Relaxed structures: Pd13Ga5 with Sb on 3 of 10 Ga sites

The cell and atoms relaxed within their starting symmetry. The learned potential PET-MAD chose the sites of any additives.

The crystal (Ga7Pd26Sb3), relaxed in r2SCAN:
36
Lattice="6.8979 0.0316 -0.0567 2.0594 6.584 -0.0563 3.2569 -0.1253 12.0898" pbc="T T T"
Sb 4.44 3.279 0.004
Pd 6.696 4.946 0.005
Ga 8.913 6.583 -0.048
Pd 6.63 2.272 1.048
Pd 4.123 5.669 1.049
Pd 4.298 0.687 1.716
Pd 1.92 3.906 1.714
Ga 2.006 1.48 2.529
Ga 6.588 4.869 2.526
Pd 8.881 6.561 2.636
Pd 4.502 3.324 2.706
Pd 7.172 2.767 3.79
Pd 4.747 6.036 3.792
Ga 5.113 1.256 4.18
Ga 2.695 4.512 4.173
Pd 2.79 2.054 4.984
Pd 7.271 5.378 4.962
Pd 7.413 0.41 5.347
Pd 4.988 3.687 5.362
Pd 7.325 2.876 6.559
Pd 4.914 6.164 6.566
Pd 9.583 4.548 6.697
Pd 5.101 1.235 6.78
Sb 9.568 2.026 7.704
Sb 7.166 5.27 7.717
Pd 7.421 0.4 8.202
Pd 4.981 3.698 8.208
Pd 7.615 3.092 9.367
Pd 5.338 6.477 9.375
Ga 5.587 1.593 9.523
Ga 10.206 5.009 9.55
Pd 10.237 2.561 10.313
Pd 7.878 5.756 10.314
Pd 8.044 0.788 10.995
Pd 5.538 4.183 10.996
Pd 5.45 1.495 12.042
